Relaxed structures from a DFT study of these cases:
- an O vacancy with added S near the interface of amorphous Al2O3 on amorphous InGa3Zn2O8
- an O vacancy near the interface of amorphous Al2O3 on amorphous InGa3Zn2O8

They can include metastable forms and reference structures, such as a clean host or a free molecule. Learned potentials proposed many of the starting structures, and made any amorphous part.

A periodic cell (Al52Ga30In10O157SZn20), relaxed in HSE06:
270
Lattice="11 0 0 0 11 0 0 0 25.3497" pbc="T T T"
Ga 8.372 3.942 0.244
O 7.865 9.37 0.238
O 0.285 9.919 0.286
In 2.537 3.907 0.398
Zn 7.523 0.313 0.694
Zn 3.605 0.694 0.674
O 5.618 7.195 0.726
Ga 9.589 9.102 0.929
Ga 5.545 5.243 0.958
Ga 3.438 7.337 0.992
O 3.688 5.471 1.131
O 5.796 3.2 1.205
O 8.952 5.495 1.169
In 10.982 6.202 1.244
O 1.517 7.73 1.195
O 8.99 2.867 1.618
O 0.357 1.008 1.748
O 2.986 2.319 1.664
Zn 10.937 2.893 1.67
O 3.297 10.12 1.724
Zn 1.451 9.723 1.885
O 8.982 10.561 2.13
O 6.274 0.373 2.194
O 0.745 4.495 2.347
O 9.873 7.812 2.324
Ga 6.049 2.117 2.624
O 5.991 5.517 2.793
Zn 8.317 6.426 2.791
O 3.934 7.823 2.753
Ga 10.282 0.402 3.13
O 7.252 8.009 3.1
Zn 8.69 3.698 3.289
Ga 5.618 7.296 3.307
Ga 2.834 2.046 3.444
Ga 3.866 9.884 3.432
In 7.284 10.016 3.445
O 0.379 9.861 3.576
O 7.282 2.477 3.94
O 4.654 2.569 3.861
Zn 4.771 4.6 3.919
O 0.95 6.741 3.887
Ga 10.727 8.105 3.937
O 2.905 0.38 4.105
Ga 1.261 4.832 4.079
O 10.002 1.849 4.28
O 8.685 5.253 4.336
Zn 2.801 7.149 4.291
O 5.426 9.755 4.373
O 1.765 2.97 4.568
O 3.098 5.225 4.692
O 8.613 10.694 4.911
O 2.955 8.934 4.99
O 5.131 7.217 5.133
Zn 1.627 10.384 5.071
Ga 8.295 1.532 5.201
Ga 5.454 2.472 5.574
O 5.878 4.274 5.639
O 10.012 8.027 5.59
O 0.505 4.702 5.809
Zn 10.691 2.911 5.852
Ga 4.61 8.847 5.938
O 6.623 1.169 6.096
In 7.777 4.973 6.23
Zn 4.774 5.886 6.421
O 8.745 2.861 6.496
In 2.424 3.878 6.522
Zn 10.71 6.344 6.532
In 9.062 9.559 6.639
O 0.609 10.326 6.638
O 4.022 2.455 6.748
O 4.499 10.429 6.958
O 7.034 9.174 7.154
Ga 6.265 10.821 7.336
O 0.945 2.494 7.423
O 1.318 7.06 7.391
O 9.159 5.773 7.475
Zn 1.486 0.623 7.731
O 6.283 6.033 7.657
Ga 0.882 8.768 7.662
O 3.619 5.096 7.766
O 4.186 8.021 7.755
O 8.86 0.221 7.997
O 10.138 8.826 8.337
Ga 4.41 1.912 8.457
In 8.013 2.159 8.457
Ga 3.834 9.772 8.635
O 6.08 1.141 8.67
Zn 2.794 6.703 8.676
In 6.141 7.849 8.724
O 3.116 0.716 8.864
O 7.081 3.956 8.922
Ga 5.408 4.822 8.92
O 2.025 9.468 8.874
Ga 0.345 2.715 9.197
Zn 8.788 5.007 9.172
O 9.632 3.206 9.527
O 0.25 0.847 9.594
O 5.434 9.689 9.607
O 4.453 3.285 9.673
Ga 9.588 10.947 9.723
O 1.572 3.927 9.824
Ga 9.533 7.923 9.763
O 7.763 7.556 9.932
O 4.935 6.27 10.029
Zn 1.879 10.988 10.323
O 8.203 1.021 10.4
O 9.96 6.238 10.375
Zn 6.275 0.235 10.557
O 2.007 6.837 10.592
Ga 3.015 3.27 10.822
O 9.864 9.452 10.878
In 0.648 5.331 11.188
O 2.9 9.723 11.312
O 2.359 1.678 11.493
Zn 8.074 6.437 11.488
In 9.086 2.589 11.704
Ga 4.487 6.193 11.792
O 8.059 4.507 11.893
Ga 2.19 8.176 11.858
O 5.152 0.983 11.974
O 10.987 3.484 12.055
O 3.449 4.602 12.054
Zn 3.61 0.043 12.517
O 10.289 0.915 12.618
O 6.196 6.385 12.627
Ga 9.893 9.082 12.715
Ga 1.034 1.413 12.806
O 3.605 7.426 12.896
O 8.492 7.83 12.862
O 7.775 1.373 13.007
O 0.614 8.236 12.961
Ga 6.071 1.839 13.286
Al 7.08 4.841 13.289
O 0.547 5.585 13.294
O 5.808 3.651 13.489
O 1.952 10.958 13.548
Ga 6.817 8.098 13.638
Zn 3.913 4.052 13.807
O 6.481 9.871 13.78
Al 0.242 3.953 13.866
O 1.357 2.616 14.105
Ga 9.12 0.837 14.203
Al 0.653 6.996 14.278
O 9.666 9.982 14.304
S 9.173 3.286 14.484
Al 3.753 7.476 14.745
O 7.47 5.723 14.787
O 5.511 1.378 15.044
O 4.209 5.685 15.031
O 5.74 7.597 15.124
O 3.375 9.238 15.114
O 2.106 6.806 15.2
Al 2.04 10.465 15.21
Al 6.43 10.818 15.243
O 10.281 7.255 15.328
O 3.331 3.424 15.562
O 0.888 4.326 15.744
Al 5.846 5.818 15.746
O 8.034 0.386 15.822
Al 9.959 9.008 15.801
Al 1.531 2.504 15.938
Al 2.535 5.153 15.891
Al 8.709 6.508 15.873
O 2.399 0.948 16.089
O 8.278 8.286 16.086
O 0.65 9.664 16.051
Al 4.846 2.677 16.177
O 10.835 1.922 16.488
O 5.902 4.122 16.484
O 5.749 9.816 16.506
Al 9.846 3.416 16.657
Al 4.103 9.303 16.746
Al 6.613 8.262 16.783
O 9.044 5.091 16.911
O 4.195 7.606 17.106
O 8.169 2.781 17.241
O 6.847 6.406 17.166
Al 7.402 4.34 17.429
Al 8.072 1.077 17.49
O 2.651 5.326 17.629
O 2.954 10.159 17.635
O 4.487 1.909 17.67
Al 1.182 9.615 17.8
Al 2.825 1.016 17.947
O 1.812 2.657 17.856
Al 2.98 6.973 18.211
O 1.533 7.954 18.246
O 10.355 9.105 18.255
O 6.649 0.522 18.357
Al 0.067 1.775 18.387
O 10.476 3.531 18.373
O 9.469 0.734 18.502
Al 1.333 4.34 18.469
O 6.941 8.534 18.499
O 1.057 0.226 18.589
O 0.255 5.755 18.645
Al 9.606 5.082 19.034
Al 7.368 6.835 18.965
Al 10.889 7.457 18.999
O 7.608 4.826 19.117
O 9.116 6.868 19.06
Al 5.291 1.52 19.229
Al 9.572 10.229 19.414
Al 6.495 10.042 19.46
O 3.568 0.907 19.674
O 4.835 9.353 19.701
O 3.569 6.794 19.842
O 6.08 2.923 20.139
O 6.07 6.457 20.118
O 0.606 1.915 20.203
O 1.999 4.287 20.167
O 8.082 10.023 20.281
Al 1.073 0.189 20.481
Al 6.248 4.713 20.554
O 2.181 9.763 20.621
O 5.888 0.475 20.664
O 0.301 7.497 20.727
Al 5.017 7.838 20.683
Al 3.858 10.447 20.702
O 9.874 4.758 20.752
O 10.544 10.361 20.833
Al 3.053 5.52 20.916
Al 1.396 3.013 21.266
O 4.491 4.611 21.429
Al 6.696 1.849 21.491
Al 0.165 5.838 21.601
Al 1.822 8.176 21.575
O 6.352 8.595 21.66
O 3.687 8.242 21.908
Al 7.719 9.569 21.948
O 8.361 2.363 22.004
O 1.913 6.283 22.012
O 7.285 4.893 22.061
Al 8.965 4.223 22.19
O 1.108 0.455 22.285
O 2.796 2.454 22.264
O 0.518 3.98 22.42
O 4.022 10.945 22.492
Al 10.737 10.212 22.625
Al 4.243 3.377 22.669
O 9.913 6.041 22.847
O 9.214 9.067 22.762
O 7.231 0.095 22.902
O 5.735 2.454 22.858
Al 2.587 0.835 23.052
O 0.925 8.87 23.068
O 5.093 6.432 23.434
Al 8.54 1.372 23.488
Al 6.657 5.791 23.46
Al 4.302 7.95 23.504
Al 5.487 10.828 23.526
Al 9.344 7.487 23.582
O 10.047 0.502 23.899
O 9.332 3.777 23.972
Al 0.095 3.991 24.087
O 7.668 7.128 24.052
O 5.467 9.174 24.17
O 4.129 3.493 24.424
O 2.165 0.569 24.703
O 2.97 8.041 24.653
Al 5.782 2.605 24.779
O 6.704 4.606 24.841
Al 1.14 8.413 24.801
O 5.191 0.877 24.911
O 7.594 1.93 24.886
O 0.983 5.171 25.025
O 10.357 7.726 25.015
O 0.582 2.618 25.086
Al 6.655 8.204 25.072
Al 0.458 0.776 25.232

A periodic cell (Al52Ga30In10O157SZn20), relaxed in HSE06:
270
Lattice="11 0 0 0 11 0 0 0 25.3497" pbc="T T T"
Ga 8.358 3.947 0.241
O 7.855 9.368 0.217
O 0.255 9.903 0.267
In 2.514 3.914 0.41
Zn 7.522 0.306 0.707
Zn 3.565 0.702 0.677
O 5.601 7.205 0.706
Ga 9.569 9.085 0.924
Ga 5.532 5.255 0.953
Ga 3.416 7.346 0.991
O 3.675 5.48 1.122
O 5.779 3.198 1.206
O 8.931 5.5 1.168
In 10.962 6.194 1.245
O 1.493 7.724 1.176
O 8.973 2.873 1.617
O 0.326 0.993 1.728
O 2.958 2.324 1.674
Zn 10.924 2.883 1.674
O 3.273 10.122 1.722
Zn 1.426 9.719 1.87
O 8.966 10.544 2.136
O 6.28 0.373 2.207
O 0.739 4.49 2.35
O 9.865 7.804 2.323
Ga 6.052 2.119 2.625
O 5.983 5.538 2.784
Zn 8.298 6.421 2.812
O 3.915 7.833 2.751
Ga 10.269 0.394 3.129
O 7.241 8.02 3.099
Zn 8.694 3.7 3.299
Ga 5.603 7.317 3.307
Ga 3.844 9.893 3.433
Ga 2.838 2.057 3.461
In 7.285 10.023 3.483
O 0.371 9.859 3.57
O 4.659 2.577 3.863
Zn 4.779 4.607 3.917
O 0.951 6.746 3.885
Ga 10.718 8.103 3.943
O 7.279 2.478 3.952
O 2.883 0.386 4.107
Ga 1.264 4.838 4.085
O 10.011 1.861 4.261
Zn 2.8 7.159 4.319
O 8.686 5.251 4.352
O 5.409 9.771 4.371
O 1.764 2.975 4.585
O 3.104 5.228 4.684
O 8.637 10.706 4.938
O 2.94 8.955 5.003
O 5.101 7.248 5.129
Zn 1.598 10.397 5.078
Ga 8.318 1.547 5.208
Ga 5.497 2.493 5.566
O 5.912 4.299 5.628
O 10.023 8.05 5.604
O 0.529 4.716 5.827
Zn 10.728 2.911 5.86
Ga 4.596 8.882 5.947
O 6.653 1.186 6.113
In 7.81 4.969 6.283
Zn 4.816 5.893 6.402
O 8.796 2.849 6.506
In 2.446 3.89 6.537
Zn 10.741 6.373 6.544
O 4.064 2.486 6.743
In 9.13 9.611 6.694
O 0.577 10.347 6.651
O 4.536 10.467 6.963
O 7.098 9.218 7.182
O 0.974 2.49 7.448
O 1.376 7.095 7.362
Ga 6.3 10.846 7.365
O 9.208 5.785 7.495
O 6.309 6.102 7.641
Ga 0.906 8.784 7.68
Zn 1.505 0.615 7.771
O 3.66 5.122 7.753
O 4.209 8.08 7.774
O 8.903 0.244 8.139
Ga 4.475 1.956 8.448
O 10.178 8.798 8.363
In 8.074 2.19 8.504
Zn 2.862 6.744 8.644
Ga 3.868 9.829 8.649
O 6.142 1.176 8.698
In 6.179 7.896 8.732
O 7.131 4.007 8.787
O 2.038 9.58 8.843
O 3.177 0.772 8.871
Ga 5.458 4.872 8.906
Ga 0.382 2.749 9.227
Zn 8.847 5.033 9.202
O 9.669 3.239 9.542
O 5.48 9.745 9.603
O 0.291 0.899 9.701
O 4.533 3.328 9.66
O 1.639 3.968 9.794
Ga 9.54 7.983 9.819
Ga 9.613 0.04 9.874
O 4.982 6.311 10.023
O 7.775 7.613 9.977
Zn 1.966 0.063 10.349
O 9.978 6.291 10.416
O 2.068 6.937 10.527
Zn 6.324 0.267 10.577
O 8.236 1.106 10.579
Ga 3.087 3.327 10.798
O 9.855 9.504 10.957
In 0.733 5.421 11.112
O 3.002 9.773 11.292
O 2.483 1.721 11.485
Zn 8.06 6.447 11.503
O 7.922 4.5 11.812
Ga 4.519 6.237 11.791
Ga 2.242 8.24 11.837
In 9.135 2.683 11.864
O 0.032 3.61 12.002
O 3.534 4.632 12.032
O 5.355 0.961 12.108
Zn 3.758 0.04 12.546
O 6.21 6.435 12.632
O 10.396 1.069 12.809
Ga 1.167 1.441 12.798
Ga 9.891 9.076 12.794
O 3.622 7.47 12.894
O 8.53 7.783 12.937
O 0.663 8.305 12.938
O 0.952 5.677 13.199
Al 7.047 4.866 13.307
Ga 6.249 1.847 13.429
O 8.047 1.69 13.474
O 5.818 3.633 13.547
O 2.057 10.984 13.529
Ga 6.84 8.074 13.719
Zn 3.906 4.001 13.793
Al 0.436 4.098 13.757
O 6.575 9.866 13.832
O 1.556 2.753 13.968
Al 0.764 7.054 14.235
S 9.33 4.259 14.363
O 9.709 9.97 14.384
Ga 9.432 0.882 14.531
Al 3.769 7.515 14.751
O 7.259 5.756 14.857
O 4.166 5.683 15
O 5.58 1.346 15.138
O 3.426 9.286 15.109
O 5.673 7.63 15.162
Al 2.057 10.447 15.188
O 2.132 6.891 15.274
O 10.371 7.253 15.265
Al 6.511 10.783 15.311
O 3.347 3.403 15.587
Al 8.84 6.336 15.604
O 0.964 4.341 15.692
O 10.534 1.943 15.826
Al 1.547 2.551 15.798
Al 5.732 5.845 15.832
Al 2.569 5.19 15.869
Al 9.963 8.938 15.873
O 8.099 0.295 15.953
O 8.29 8.106 16.035
O 0.675 9.641 16.031
O 2.289 0.959 16.055
Al 4.845 2.659 16.204
Al 9.693 3.45 16.48
O 5.799 4.133 16.55
O 5.793 9.782 16.561
Al 6.667 8.207 16.805
Al 4.128 9.304 16.762
O 8.95 5.155 16.991
O 8.06 2.816 17.073
O 4.116 7.606 17.102
O 6.643 6.387 17.305
Al 7.311 4.408 17.432
Al 8.011 1.131 17.516
O 2.62 5.312 17.621
O 2.926 10.171 17.595
O 4.387 1.894 17.682
O 1.61 2.599 17.757
Al 1.168 9.604 17.765
Al 2.748 1.001 17.906
O 10.27 9.1 18.147
O 10.381 3.456 18.195
Al 2.916 6.974 18.194
O 1.461 7.949 18.255
O 6.603 0.572 18.397
Al 1.275 4.342 18.381
O 9.463 0.803 18.477
Al 0.017 1.798 18.533
O 6.986 8.551 18.521
O 0.995 0.216 18.57
O 0.175 5.718 18.579
Al 9.521 5.062 18.975
Al 7.322 6.833 18.998
Al 10.818 7.43 18.976
O 7.562 4.772 19.148
O 9.067 6.853 19.141
Al 5.205 1.517 19.239
Al 9.552 10.248 19.358
Al 6.46 10.028 19.476
O 4.777 9.343 19.63
O 3.452 0.91 19.677
O 3.524 6.787 19.817
O 1.954 4.258 20.099
O 0.573 1.902 20.239
O 6.021 2.887 20.158
O 6.031 6.44 20.154
O 8.072 10.148 20.264
Al 1.094 0.152 20.468
Al 6.212 4.685 20.556
Al 4.972 7.835 20.639
O 2.183 9.729 20.602
O 5.761 0.443 20.669
O 9.87 4.684 20.691
O 0.28 7.468 20.69
Al 3.859 10.453 20.692
O 10.55 10.323 20.772
Al 3.019 5.493 20.869
Al 1.383 3.024 21.262
O 4.442 4.587 21.416
Al 6.646 1.799 21.502
Al 1.806 8.145 21.543
O 6.341 8.666 21.524
Al 0.129 5.812 21.555
O 3.676 8.215 21.893
Al 7.707 9.605 21.908
O 8.322 2.351 21.983
O 1.882 6.25 21.971
O 7.257 4.87 22.054
Al 8.939 4.208 22.153
O 1.09 0.418 22.265
O 2.763 2.446 22.265
O 0.497 3.981 22.409
O 3.981 10.927 22.501
Al 10.716 10.191 22.587
Al 4.211 3.372 22.676
O 9.187 9.068 22.722
O 9.857 6.029 22.777
O 7.187 0.12 22.863
O 5.697 2.438 22.866
Al 2.554 0.821 23.049
O 0.895 8.837 23.038
O 5.082 6.419 23.417
Al 8.521 1.385 23.479
Al 6.644 5.777 23.45
Al 9.325 7.48 23.543
Al 4.279 7.929 23.493
Al 5.451 10.827 23.524
O 10.022 0.494 23.867
O 9.306 3.767 23.952
O 7.648 7.129 24.018
Al 0.071 3.975 24.079
O 5.468 9.156 24.117
O 4.101 3.486 24.431
O 2.951 8.04 24.641
O 2.131 0.561 24.698
Al 5.756 2.591 24.786
O 6.689 4.607 24.842
Al 1.112 8.399 24.78
O 5.162 0.863 24.919
O 7.572 1.916 24.883
O 0.952 5.16 25.018
O 10.331 7.707 24.986
O 0.55 2.606 25.077
Al 6.646 8.202 25.051
Al 0.422 0.764 25.219

A periodic cell (Al52Ga30In10O158Zn20), relaxed in r2SCAN:
270
Lattice="11 0 0 0 11 0 0 0 25.3497" pbc="T T T"
O 7.857 9.344 0.202
Ga 8.328 3.926 0.309
O 0.287 9.892 0.297
In 2.526 3.866 0.414
Zn 7.515 0.272 0.635
Zn 3.614 0.643 0.681
O 5.603 7.167 0.68
Ga 5.536 5.213 0.935
Ga 9.578 9.072 0.924
Ga 3.417 7.311 1.014
O 3.679 5.44 1.145
O 8.946 5.483 1.15
O 5.836 3.167 1.181
O 1.504 7.713 1.2
In 10.983 6.184 1.251
O 8.976 2.825 1.642
O 3.018 2.265 1.668
Zn 10.927 2.861 1.708
O 3.285 10.075 1.728
O 0.362 0.985 1.769
Zn 1.435 9.674 1.92
O 6.271 0.333 2.149
O 8.979 10.534 2.117
O 0.779 4.462 2.316
O 9.861 7.779 2.327
Ga 6.042 2.073 2.608
O 6.006 5.49 2.775
Zn 8.305 6.369 2.807
O 3.928 7.788 2.771
O 7.256 7.978 3.076
Ga 10.276 0.357 3.151
Ga 5.622 7.269 3.314
Zn 8.702 3.609 3.354
In 7.291 9.998 3.445
Ga 2.829 2 3.452
Ga 3.844 9.853 3.452
O 0.366 9.815 3.605
O 4.654 2.534 3.853
Zn 4.785 4.568 3.909
O 0.957 6.719 3.862
O 7.252 2.398 3.977
Ga 10.696 8.055 3.967
O 2.845 0.332 4.126
Ga 1.265 4.816 4.065
O 9.981 1.849 4.263
O 8.706 5.201 4.341
Zn 2.8 7.128 4.343
O 5.426 9.759 4.37
O 1.743 2.944 4.549
O 3.109 5.199 4.668
O 8.66 10.648 4.924
O 2.965 8.911 5.027
O 5.162 7.212 5.141
Zn 1.596 10.322 5.139
Ga 8.309 1.475 5.252
Ga 5.526 2.439 5.547
O 5.92 4.262 5.629
O 9.979 7.943 5.622
Zn 10.705 2.901 5.829
O 0.514 4.695 5.805
Ga 4.652 8.851 5.962
O 6.662 1.132 6.169
In 7.818 4.96 6.282
Zn 4.822 5.865 6.405
O 8.778 2.827 6.521
In 2.446 3.854 6.499
Zn 10.722 6.302 6.606
O 4.058 2.443 6.694
In 9.096 9.522 6.701
O 0.489 10.243 6.665
O 4.539 10.454 6.957
O 7.056 9.128 7.183
O 0.945 2.45 7.388
O 1.347 7.037 7.404
Ga 6.307 10.785 7.452
O 9.203 5.694 7.563
Zn 1.431 0.552 7.735
O 3.649 5.085 7.724
O 6.319 6.058 7.666
O 4.205 8.044 7.759
Ga 0.816 8.702 7.769
O 8.791 0.201 8.095
Ga 4.424 1.918 8.408
In 8.011 2.193 8.509
O 10.076 8.735 8.465
Ga 3.825 9.792 8.614
O 6.093 1.176 8.729
Zn 2.885 6.71 8.656
O 3.112 0.745 8.821
In 6.171 7.837 8.802
O 1.997 9.537 8.85
Ga 5.422 4.844 8.922
O 7.1 4.003 8.975
Ga 0.306 2.724 9.136
Zn 8.775 5.064 9.334
O 5.474 9.735 9.538
O 0.242 0.862 9.577
O 9.621 3.208 9.586
O 4.475 3.299 9.627
O 1.524 3.936 9.791
Ga 9.566 10.981 9.801
O 4.827 6.304 9.962
Ga 9.504 7.939 10.017
O 7.71 7.596 10.208
Zn 1.904 0.08 10.313
O 9.97 6.224 10.458
O 2.052 6.921 10.517
Zn 6.264 0.232 10.577
O 8.187 1.035 10.562
Ga 3.03 3.321 10.737
O 9.906 9.542 10.99
In 0.729 5.382 11.153
O 2.974 9.83 11.252
O 2.467 1.72 11.439
In 9.041 2.641 11.797
Ga 4.347 6.132 11.757
Zn 7.721 6.486 11.822
Ga 2.295 8.255 11.773
O 8.002 4.425 12.03
O 3.261 4.61 12.021
O 5.345 0.708 12.173
O 10.967 3.451 12.188
O 10.498 0.833 12.524
O 5.947 5.921 12.534
Zn 3.619 0.085 12.567
Ga 1.108 1.716 12.724
Ga 10.605 9.953 12.71
O 3.622 7.494 12.842
O 0.799 8.504 12.935
O 0.756 5.778 13.193
Al 6.75 4.532 13.265
O 5.595 3.231 13.427
O 1.883 0.106 13.512
O 8.098 1.814 13.542
O 8.274 7.344 13.509
Ga 6.252 1.422 13.611
Zn 3.752 3.769 13.752
O 1.677 2.954 13.938
Al 0.29 4.204 13.867
Al 0.712 7.207 14.206
Ga 7.227 8.658 14.27
O 9.664 10.072 14.284
O 6.647 10.393 14.287
O 9.689 4.561 14.506
Ga 9.364 0.96 14.621
Al 3.789 7.553 14.682
O 7.192 5.281 14.857
O 4.146 5.708 14.946
Al 8.888 6.126 14.98
O 5.723 7.695 15.117
O 3.381 9.343 15.083
O 2.108 6.933 15.201
O 10.281 7.369 15.197
Al 2.011 10.52 15.171
O 5.544 1.462 15.396
O 10.601 2.157 15.508
O 3.287 3.473 15.703
Al 5.721 5.857 15.736
Al 1.572 2.602 15.791
O 0.894 4.386 15.761
Al 2.567 5.255 15.845
Al 9.872 9.025 15.801
Al 6.541 0.108 16
O 8.111 8.585 15.996
O 0.601 9.713 15.988
O 8.336 0.409 16.094
O 2.29 1.007 16.055
Al 9.9 3.824 16.215
Al 4.763 2.75 16.386
O 8.263 3.074 16.689
O 5.721 4.193 16.693
O 9.044 5.404 16.766
Al 4.016 9.339 16.773
O 5.675 9.817 16.794
Al 6.569 8.244 16.871
Al 7.421 4.594 17.135
O 4.062 7.636 17.081
O 6.667 6.446 17.194
Al 8.258 1.53 17.437
O 2.584 5.364 17.598
O 2.829 10.211 17.625
Al 1.055 9.656 17.745
O 1.563 2.633 17.765
O 6.668 1.029 17.854
O 4.243 1.945 17.892
Al 2.627 1.03 17.998
O 10.385 3.582 18.083
Al 2.852 7.017 18.177
O 1.402 8.004 18.233
O 10.215 9.188 18.181
Al 1.256 4.396 18.363
O 0.844 0.278 18.501
O 9.432 1.037 18.6
Al 10.993 1.939 18.589
O 0.203 5.792 18.634
O 6.919 8.487 18.59
Al 9.53 5.121 18.884
Al 7.317 6.767 18.942
Al 5.542 1.649 19.046
O 7.613 4.803 18.955
Al 10.769 7.503 18.994
O 9.051 6.892 19.136
Al 9.54 10.401 19.353
O 4.626 9.247 19.636
Al 6.362 9.739 19.735
O 3.483 6.74 19.788
O 2.916 0.835 19.863
O 1.945 4.218 20.079
O 6.024 6.387 20.126
O 6.225 2.86 20.173
O 8.033 10.245 20.219
O 5.71 0.432 20.333
O 0.462 1.952 20.279
Al 1.165 0.206 20.415
Al 6.271 4.647 20.506
O 9.855 4.712 20.618
Al 4.871 7.727 20.605
O 2.072 9.601 20.607
Al 3.696 10.413 20.612
O 0.203 7.48 20.734
Al 3.007 5.432 20.835
O 10.539 10.411 20.771
Al 1.383 2.998 21.265
O 4.464 4.541 21.349
O 6.365 8.719 21.332
Al 6.715 1.663 21.543
Al 0.092 5.803 21.499
Al 1.758 8.098 21.56
O 1.848 6.187 21.936
O 3.657 8.117 21.913
Al 7.748 9.645 21.882
O 8.394 2.347 21.986
O 7.309 4.856 22.013
Al 8.993 4.191 22.08
O 1.13 0.427 22.249
O 2.756 2.492 22.322
O 0.402 3.918 22.386
O 3.986 10.908 22.411
Al 10.755 10.232 22.556
O 7.005 0.104 22.666
Al 4.242 3.383 22.666
O 9.196 9.089 22.726
O 5.716 2.43 22.828
O 9.853 5.954 22.807
Al 2.589 0.829 23.029
O 0.887 8.832 23.061
Al 6.685 5.742 23.415
O 5.102 6.343 23.379
Al 9.349 7.47 23.52
Al 4.266 7.836 23.502
Al 5.414 10.76 23.472
Al 8.838 1.781 23.61
O 10.105 0.565 23.92
O 9.339 3.599 23.988
O 7.658 7.127 23.967
Al 0.114 3.979 24.082
O 5.477 9.084 24.052
O 4.152 3.485 24.435
O 2.184 0.538 24.691
Al 5.774 2.538 24.744
O 2.953 7.988 24.653
O 6.736 4.596 24.822
Al 1.121 8.392 24.794
O 5.171 0.809 24.874
O 7.583 1.888 24.861
O 0.981 5.186 24.992
O 10.333 7.696 24.986
Al 6.655 8.171 25.032
O 0.622 2.619 25.11
Al 0.489 0.749 25.253
